Relaxed structures: Fm-3m Pt(111) on P-3m1 Sb2Te(0001)

7 cells of Pt(111) on 3 of Sb2Te(0001), with [2-31] along [1-100]; the film is strained by +1.5% and +1.5% in the plane and −1.8% along its normal. The learned potential PET-MAD placed the film on the substrate, for up to three pairs of terminations. DFT then relaxed up to 6 Å on each side of the interface, with the rest of the substrate held and the rest of the film rigid, and the same atoms of each slab alone.

The interface (Pt42Sb18Te9), relaxed in r2SCAN+rVV10:
69
Lattice="0 7.4751 0 -6.4736 -3.7375 0 0 0 43.2" pbc="T T F"
Te -2.158 -1.245 7.39
Te -4.315 2.493 7.39
Te 0 2.493 7.39
Sb -4.311 -2.487 9.069
Sb -6.469 1.25 9.069
Sb -2.153 1.25 9.069
Te -4.315 0.002 11.032
Te 0.001 0.002 11.032
Te -2.157 3.739 11.032
Sb -2.158 -1.246 12.951
Sb -4.316 2.492 12.951
Sb 0 2.492 12.951
Te -4.316 -2.492 14.642
Te -2.158 1.246 14.642
Te 0 4.983 14.642
Sb -4.316 0 17.192
Sb 0 0 17.192
Sb -2.158 3.737 17.192
Sb -4.305 2.502 18.738
Sb -0.013 2.497 18.736
Sb -2.153 6.215 18.738
Sb -4.384 -2.457 20.925
Sb -2.162 1.17 20.925
Sb -6.415 1.28 20.924
Sb -2.163 3.736 22.212
Sb -4.319 -0.002 22.63
Sb -0.002 7.472 22.636
Pt -3.996 -1.631 24.711
Pt -5.888 0.536 24.711
Pt -3.066 1.089 24.711
Pt -0.31 1.615 24.723
Pt -4.918 3.197 24.725
Pt -2.159 3.735 24.718
Pt -1.247 6.398 24.723
Pt -5.552 -1.081 26.999
Pt -2.776 -0.534 27
Pt -4.636 1.597 26.999
Pt -1.863 2.129 26.982
Pt -3.702 4.275 26.985
Pt -0.923 4.795 26.982
Pt -0.005 7.47 27.012
Pt -5.238 -2.681 29.215
Pt -4.322 -0.008 29.215
Pt -1.55 0.535 29.214
Pt -6.178 2.122 29.215
Pt -3.399 2.664 29.206
Pt -0.623 3.192 29.206
Pt -2.467 5.332 29.206
Pt -4.017 -1.611 31.406
Pt -5.867 0.525 31.406
Pt -3.093 1.059 31.406
Pt -0.318 1.592 31.406
Pt -4.942 3.194 31.406
Pt -2.168 3.728 31.406
Pt -1.243 6.398 31.406
Pt -5.562 -1.078 33.611
Pt -2.787 -0.544 33.611
Pt -4.637 1.592 33.611
Pt -1.863 2.126 33.611
Pt -3.712 4.261 33.611
Pt -0.938 4.795 33.611
Pt -0.013 7.465 33.611
Pt -5.259 -2.68 35.855
Pt -4.334 -0.011 35.855
Pt -1.56 0.523 35.855
Pt -6.184 2.125 35.855
Pt -3.409 2.659 35.855
Pt -0.635 3.193 35.855
Pt -2.485 5.329 35.855

The strained slab of Fm-3m Pt(111) alone (Pt42), relaxed in r2SCAN+rVV10:
42
Lattice="0 7.4751 0 -6.4736 -3.7375 0 0 0 25.6" pbc="T T F"
Pt -4.009 -1.605 7.248
Pt -5.859 0.531 7.248
Pt -3.085 1.064 7.248
Pt -0.31 1.599 7.248
Pt -4.934 3.2 7.248
Pt -2.16 3.734 7.248
Pt -1.235 6.404 7.248
Pt -5.551 -1.074 9.493
Pt -2.776 -0.541 9.493
Pt -4.626 1.595 9.493
Pt -1.851 2.129 9.493
Pt -3.701 4.265 9.493
Pt -0.926 4.799 9.493
Pt -0.002 7.468 9.493
Pt -5.242 -2.677 11.699
Pt -4.317 -0.008 11.699
Pt -1.543 0.526 11.699
Pt -6.167 2.128 11.699
Pt -3.392 2.662 11.699
Pt -0.618 3.196 11.699
Pt -2.467 5.332 11.699
Pt -4.007 -1.61 13.903
Pt -5.857 0.526 13.903
Pt -3.083 1.06 13.903
Pt -0.308 1.594 13.903
Pt -4.932 3.196 13.903
Pt -2.158 3.73 13.903
Pt -1.233 6.399 13.903
Pt -5.552 -1.077 16.108
Pt -2.777 -0.543 16.108
Pt -4.627 1.593 16.108
Pt -1.852 2.127 16.108
Pt -3.702 4.263 16.108
Pt -0.928 4.797 16.108
Pt -0.003 7.466 16.108
Pt -5.249 -2.679 18.352
Pt -4.324 -0.009 18.352
Pt -1.55 0.525 18.352
Pt -6.174 2.126 18.352
Pt -3.399 2.66 18.352
Pt -0.625 3.194 18.352
Pt -2.474 5.33 18.352

The interface (Pt42Sb18Te9), relaxed in r2SCAN+rVV10:
69
Lattice="0 7.4751 0 -6.4736 -3.7375 0 0 0 43.2" pbc="T T F"
Sb -6.469 -3.735 7.302
Sb -4.311 0.003 7.302
Sb -2.154 3.74 7.302
Sb -6.468 -1.238 8.817
Sb -2.152 -1.238 8.817
Sb -4.31 2.499 8.817
Sb -4.319 -2.494 11.119
Sb -2.162 1.243 11.119
Sb -0.004 4.981 11.119
Sb -4.316 0 12.633
Sb 0 0 12.633
Sb -2.158 3.737 12.633
Te -2.158 -1.246 15.183
Te -4.316 2.492 15.183
Te 0 2.492 15.183
Sb -4.316 -2.492 16.874
Sb -2.158 1.246 16.874
Sb 0 4.983 16.874
Te -6.46 -3.705 18.805
Te -4.298 -0.026 18.805
Te -2.19 3.733 18.801
Sb -2.094 -1.189 20.793
Sb -4.306 2.414 20.789
Sb -0.077 2.529 20.793
Te -4.315 -2.489 22.255
Te -2.156 1.249 22.686
Te 0 4.988 22.697
Pt -4.313 -2.482 24.774
Pt -6.152 -0.384 24.792
Pt -3.405 0.184 24.806
Pt -0.602 0.708 24.807
Pt -5.212 2.348 24.789
Pt -2.459 2.87 24.806
Pt -1.575 5.533 24.79
Pt -3.079 -1.426 27.047
Pt -4.023 3.385 27.048
Pt -5.856 -1.942 27.051
Pt -4.93 0.721 27.075
Pt -2.16 1.252 27.095
Pt -1.236 3.913 27.073
Pt -0.318 6.592 27.075
Pt -4.624 -0.887 29.272
Pt -1.867 -0.361 29.284
Pt -3.709 1.797 29.284
Pt -0.918 2.313 29.286
Pt -5.558 3.923 29.272
Pt -2.783 4.449 29.271
Pt -0.007 4.987 29.281
Pt -4.328 -2.49 31.474
Pt -6.177 -0.355 31.474
Pt -3.403 0.179 31.474
Pt -0.628 0.713 31.474
Pt -5.252 2.315 31.474
Pt -2.478 2.849 31.474
Pt -1.553 5.519 31.474
Pt -5.872 -1.957 33.679
Pt -3.098 -1.423 33.679
Pt -4.947 0.712 33.679
Pt -2.173 1.246 33.679
Pt -4.022 3.382 33.679
Pt -1.248 3.916 33.679
Pt -0.323 6.586 33.679
Pt -4.644 -0.89 35.923
Pt -1.87 -0.356 35.923
Pt -3.72 1.78 35.923
Pt -0.945 2.314 35.923
Pt -5.569 3.915 35.923
Pt -2.795 4.449 35.923
Pt -0.02 4.983 35.923
